Relaxed surfaces of GeNi2Mg3 (Fd-3m)

Miller indices refer to the conventional cell with roughly a = 11.4 Å. A slab's termination, or an adsorbate's site, needn't be the most stable one. Unless it was free, the lattice is the bulk crystal's, which may come from another functional.

A (111) slab (16 Ge, 48 Mg and 32 Ni atoms), relaxed in r2SCAN:
96
Lattice="8.0454 0 0 0 13.935 0 0 0 27.4581" pbc="T T F"
Ge 2.011 1.161 7.326
Mg 2.011 3.847 7.709
Mg 0.042 6.93 7.746
Mg 3.981 6.93 7.746
Mg 6.034 10.493 7.741
Mg 4.324 13.758 7.71
Mg 7.744 13.758 7.71
Mg 6.034 1.72 9.222
Ni 0.677 1.941 9.153
Ni 3.346 1.941 9.153
Mg 4.501 4.4 9.222
Mg 7.568 4.4 9.222
Mg 2.011 8.65 9.206
Mg 0.462 11.312 9.216
Mg 3.56 11.312 9.216
Ni 2.011 13.547 9.153
Ni 6.034 6.635 9.267
Ni 4.735 8.87 9.258
Ni 7.333 8.87 9.258
Ni 2.011 5.819 9.472
Ni 6.034 12.759 9.48
Ge 2.011 3.51 10.469
Ge 0.027 6.954 10.524
Ge 3.996 6.954 10.524
Ge 6.034 10.468 10.523
Ge 4.038 13.927 10.468
Ge 8.03 13.927 10.468
Ni 2.011 1.166 11.211
Ni 6.034 8.124 11.292
Mg 4.465 2.582 11.614
Mg 7.603 2.582 11.614
Mg 6.034 5.287 11.637
Mg 0.446 9.541 11.627
Mg 3.577 9.541 11.627
Mg 2.011 12.268 11.608
Ni 6.034 0.339 11.786
Ni 0.714 5.05 11.805
Ni 3.309 5.05 11.805
Ni 2.011 7.315 11.816
Ni 4.725 12.024 11.793
Ni 7.343 12.024 11.793
Mg 0.446 0.268 13.267
Mg 3.577 0.268 13.267
Mg 2.011 2.964 13.28
Mg 4.472 7.215 13.3
Mg 7.596 7.215 13.3
Mg 6.034 9.936 13.289
Ge 2.011 5.794 13.74
Ge 6.034 12.786 13.718
Mg 6.034 1.681 14.178
Mg 4.469 4.377 14.191
Mg 7.599 4.377 14.191
Mg 2.011 8.644 14.169
Mg 0.449 11.365 14.158
Mg 3.573 11.365 14.158
Ni 6.034 11.265 15.642
Ni 2.011 4.306 15.672
Ni 0.702 6.556 15.665
Ni 3.321 6.556 15.665
Ni 4.737 13.53 15.654
Ni 7.331 13.53 15.654
Mg 0.443 2.063 15.844
Mg 3.58 2.063 15.844
Mg 6.034 6.312 15.85
Mg 4.469 9.039 15.831
Mg 7.599 9.039 15.831
Mg 2.011 13.293 15.821
Ni 6.034 3.479 16.247
Ni 2.011 10.456 16.167
Ge 2.011 8.112 16.935
Ge 4.049 11.626 16.934
Ge 8.019 11.626 16.934
Ge 6.034 1.135 16.989
Ge 0.015 4.654 16.99
Ge 4.008 4.654 16.99
Ni 2.011 5.821 17.978
Ni 6.034 12.761 17.986
Mg 0.478 0.245 18.236
Mg 3.545 0.245 18.236
Mg 2.011 2.925 18.236
Mg 4.485 7.268 18.242
Mg 7.583 7.268 18.242
Ni 0.712 9.71 18.2
Ni 3.31 9.71 18.2
Ni 2.011 11.945 18.191
Ni 4.7 2.704 18.305
Ni 7.368 2.704 18.305
Ni 6.034 5.033 18.305
Mg 6.034 9.93 18.252
Mg 6.034 0.798 19.749
Mg 0.301 4.822 19.748
Mg 3.722 4.822 19.748
Mg 2.011 8.087 19.717
Mg 4.065 11.65 19.712
Mg 8.003 11.65 19.712
Ge 6.034 3.484 20.132

A (111) slab (8 Ge, 24 Mg and 16 Ni atoms), relaxed in r2SCAN with the first 20 atoms held:
48
Lattice="8.0454 0 0 -4.0227 6.9675 0 0 0 26.9931" pbc="T T F"
Ni 6.034 1.161 11.235
Mg 0.436 2.574 11.622
Mg 3.586 2.574 11.622
Mg 2.011 5.303 11.622
Ni 2.011 0.358 11.803
Ni -0.696 5.047 11.803
Ni 4.719 5.047 11.803
Mg 4.459 0.252 13.264
Mg 7.609 0.252 13.264
Mg 6.034 2.98 13.264
Ge -2.011 5.806 13.729
Mg 2.011 1.665 14.194
Mg 0.436 4.393 14.194
Mg 3.586 4.393 14.194
Ni -2.011 4.287 15.655
Ni -3.327 6.566 15.655
Ni -0.696 6.566 15.655
Mg -0.436 2.071 15.836
Mg 4.459 2.071 15.836
Mg 2.011 6.31 15.836
Ge 6.034 1.161 7.337
Mg -2.011 3.825 7.727
Mg -3.727 6.797 7.727
Mg -0.296 6.797 7.727
Mg 2.011 1.714 9.242
Ni -0.675 1.933 9.162
Ni 4.698 1.933 9.162
Mg 0.479 4.369 9.242
Mg 3.544 4.369 9.242
Ni 2.011 6.586 9.162
Ni -2.011 5.806 9.508
Ge -2.011 3.5 10.487
Ge -4.009 6.96 10.487
Ge -0.014 6.96 10.487
Ni 2.011 3.484 16.179
Ge 2.011 1.126 16.961
Ge -0.031 4.663 16.961
Ge 4.054 4.663 16.961
Ni -2.011 5.806 17.992
Ni 0.718 2.737 18.212
Ni 3.305 2.737 18.212
Ni 2.011 4.977 18.212
Mg 4.486 0.268 18.259
Mg 7.582 0.268 18.259
Mg 6.034 2.949 18.259
Mg 2.011 1.083 19.718
Mg -0.067 4.684 19.718
Mg 4.09 4.684 19.718

A (100) slab (8 Ge, 24 Mg and 16 Ni atoms), relaxed in r2SCAN with the first 19 atoms held:
48
Lattice="8.0454 0 0 0 8.0454 0 0 0 25.081" pbc="T T F"
Mg 2.011 0 10.621
Ni 2.011 2.707 10.935
Ni 2.011 5.338 10.935
Ge 0 4.023 11.427
Ge 4.023 4.023 11.427
Ni 6.034 2.707 11.919
Ni 6.034 5.338 11.919
Mg 6.034 0 12.232
Mg 0.436 1.575 12.849
Mg 3.586 1.575 12.849
Mg 0.436 6.47 12.849
Mg 3.586 6.47 12.849
Mg 2.011 4.023 13.466
Ni 4.719 4.023 13.779
Ni 7.35 4.023 13.779
Ge 6.034 2.011 14.271
Ge 6.034 6.034 14.271
Ni 4.719 0 14.763
Ni 7.35 0 14.763
Mg 4.395 2.443 7.2
Mg 7.673 2.443 7.2
Mg 4.395 5.603 7.2
Mg 7.673 5.603 7.2
Mg 6.034 0 7.735
Ni 0.713 0 8.2
Ni 3.31 0 8.2
Ge 2.011 1.989 8.57
Ge 2.011 6.057 8.57
Ni 0.718 4.023 9.063
Ni 3.304 4.023 9.063
Mg 6.034 4.023 9.364
Mg 4.455 1.582 10.015
Mg 7.613 1.582 10.015
Mg 4.455 6.464 10.015
Mg 7.613 6.464 10.015
Mg 2.011 0 15.02
Mg 0.373 2.429 15.749
Mg 3.649 2.429 15.749
Mg 0.373 5.616 15.749
Mg 3.649 5.616 15.749
Ni 6.034 1.252 16.533
Mg 6.034 4.023 16.477
Ni 6.034 6.793 16.533
Ge 4.04 0 17.154
Ge 8.028 0 17.154
Ni 2.011 1.244 17.347
Ni 2.011 6.801 17.347
Mg 2.011 4.023 17.776

A (110) slab (12 Ge, 36 Mg and 24 Ni atoms), relaxed in r2SCAN with the first 24 atoms held:
72
Lattice="8.0454 0 0 0 11.3779 0 0 0 25.0726" pbc="T T F"
Mg 2.011 0.805 11.183
Ni 0.696 3.337 11.183
Ni 3.327 3.337 11.183
Mg 6.034 3.65 11.183
Ge 0 5.689 11.183
Ge 4.023 5.689 11.183
Mg 2.011 7.728 11.183
Ni 4.719 8.041 11.183
Ni 7.35 8.041 11.183
Mg 6.034 10.573 11.183
Ni 2.011 5.197 12.498
Ni 6.034 6.181 12.498
Mg 4.459 1.422 12.758
Mg 7.609 1.422 12.758
Mg 0.436 9.956 12.758
Mg 3.586 9.956 12.758
Ge 2.011 2.844 13.194
Ge 6.034 8.533 13.194
Mg 4.459 4.267 13.63
Mg 7.609 4.267 13.63
Mg 0.436 7.111 13.63
Mg 3.586 7.111 13.63
Ni 2.011 0.492 13.89
Ni 6.034 10.886 13.89
Mg 6.034 2.027 7.039
Mg 2.011 9.351 7.039
Mg 2.011 4.582 7.092
Mg 6.034 6.796 7.092
Ge 0 0 7.247
Ge 4.023 0 7.247
Ni 0.687 2.242 7.406
Ni 3.336 2.242 7.406
Ni 4.709 9.136 7.406
Ni 7.359 9.136 7.406
Ni 2.011 0.457 8.518
Ni 6.034 10.921 8.518
Mg 4.502 4.284 8.649
Mg 7.566 4.284 8.649
Mg 0.48 7.094 8.649
Mg 3.543 7.094 8.649
Ge 2.011 2.839 9.237
Ge 6.034 8.539 9.237
Mg 4.497 1.435 9.644
Mg 7.571 1.435 9.644
Mg 0.475 9.943 9.644
Mg 3.548 9.943 9.644
Ni 2.011 5.191 9.86
Ni 6.034 6.187 9.86
Ge 0 0 15.167
Ge 4.023 0 15.167
Mg 6.034 2.069 15.208
Ni 0.691 2.358 15.187
Ni 3.332 2.358 15.187
Mg 2.011 4.868 15.168
Mg 6.034 6.509 15.168
Ni 4.714 9.019 15.187
Ni 7.354 9.019 15.187
Mg 2.011 9.309 15.208
Ni 2.011 0.511 16.554
Ni 6.034 10.867 16.554
Mg 4.481 4.295 16.893
Mg 7.587 4.295 16.893
Mg 0.458 7.083 16.893
Mg 3.565 7.083 16.893
Ge 2.011 2.825 17.206
Ge 6.034 8.553 17.206
Mg 4.431 1.385 17.577
Mg 7.637 1.385 17.577
Ni 2.011 5.069 17.627
Ni 6.034 6.309 17.627
Mg 0.408 9.993 17.577
Mg 3.615 9.993 17.577

A (331) slab (16 Ge, 48 Mg and 32 Ni atoms), relaxed in r2SCAN with the first 41 atoms held:
96
Lattice="8.0454 0 0 4.0227 17.5345 0 0 0 24.8106" pbc="T T F"
Mg 3.586 8.406 10.659
Mg 8.482 8.406 10.659
Mg 6.034 14.905 10.745
Ni 8.741 15.21 10.673
Ni 11.372 15.21 10.673
Mg 4.459 2.669 11.115
Mg 7.609 2.669 11.115
Ge 2.011 4.153 11.213
Ge 4.023 12.92 11.213
Ge 8.045 12.92 11.213
Mg 4.459 5.637 11.311
Mg 7.609 5.637 11.311
Mg 10.057 10.935 11.681
Ni 4.719 10.631 11.753
Ni 7.35 10.631 11.753
Mg 4.459 17.434 11.767
Mg 7.609 17.434 11.767
Mg 6.034 8.167 12.333
Ni 2.011 2.023 12.43
Ni 10.057 13.701 12.381
Ge 10.057 16.15 12.518
Ni 6.034 12.743 12.606
Ni 6.034 1.065 12.656
Mg 2.011 6.599 12.703
Ni 3.327 4.135 13.284
Ni 8.741 4.135 13.284
Mg 4.459 14.866 13.269
Mg 7.609 14.866 13.269
Mg 6.034 3.831 13.355
Mg 3.586 9.129 13.725
Mg 8.482 9.129 13.725
Ge 4.023 1.846 13.823
Ge 8.045 1.846 13.823
Ge 6.034 10.613 13.823
Mg 3.586 12.097 13.922
Mg 8.482 12.097 13.922
Mg 6.034 17.395 14.291
Mg 4.459 6.36 14.378
Mg 7.609 6.36 14.378
Ni 8.741 17.091 14.363
Ni 11.372 17.091 14.363
Ni 2.011 1.033 7.436
Ge 2.011 3.304 7.393
Mg 6.034 10.862 7.504
Ni 2.011 5.616 7.704
Ni 10.057 17.374 7.699
Mg 4.467 1.984 7.902
Mg 7.601 1.984 7.902
Mg 2.011 8.417 7.922
Ni 4.729 8.723 8.309
Ni 7.339 8.723 8.309
Mg 4.393 13.704 8.548
Mg 7.675 13.704 8.548
Ge 3.984 6.5 8.594
Ge 8.084 6.5 8.594
Ge 10.057 15.236 8.581
Mg 4.474 16.733 8.581
Mg 7.594 16.733 8.581
Mg 6.034 4.51 8.95
Mg 3.517 10.951 9.079
Mg 8.551 10.951 9.079
Ni 3.377 4.187 9.177
Ni 8.691 4.187 9.177
Ni 6.034 7.139 9.707
Mg 2.011 1.728 9.779
Ni 10.057 13.144 9.786
Ge 6.034 9.676 9.995
Ni 6.034 12.13 9.981
Mg 6.034 0.13 10.137
Ni 2.011 6.262 10.079
Mg 10.057 14.635 14.865
Ni 2.011 2.64 15.03
Ni 6.034 8.51 15.026
Ge 2.011 5.083 15.061
Ni 2.011 7.579 15.243
Ni 6.034 1.62 15.254
Mg 6.034 12.947 15.397
Ni 4.655 10.535 15.788
Ni 7.413 10.535 15.788
Mg 4.518 3.813 15.97
Mg 7.55 3.813 15.97
Mg 10.057 10.185 16.142
Ge 4.059 8.311 16.378
Ge 8.009 8.311 16.378
Mg 4.45 15.56 16.36
Mg 7.618 15.56 16.36
Mg 0.386 1.058 16.496
Mg 3.637 1.058 16.496
Ge 10.057 17.058 16.467
Ni 3.339 6.097 16.721
Ni 8.729 6.097 16.721
Mg 6.034 6.368 17.05
Mg 3.52 12.686 17.028
Mg 8.548 12.686 17.028
Ni 10.057 14.881 17.286
Mg 2.011 3.954 17.564
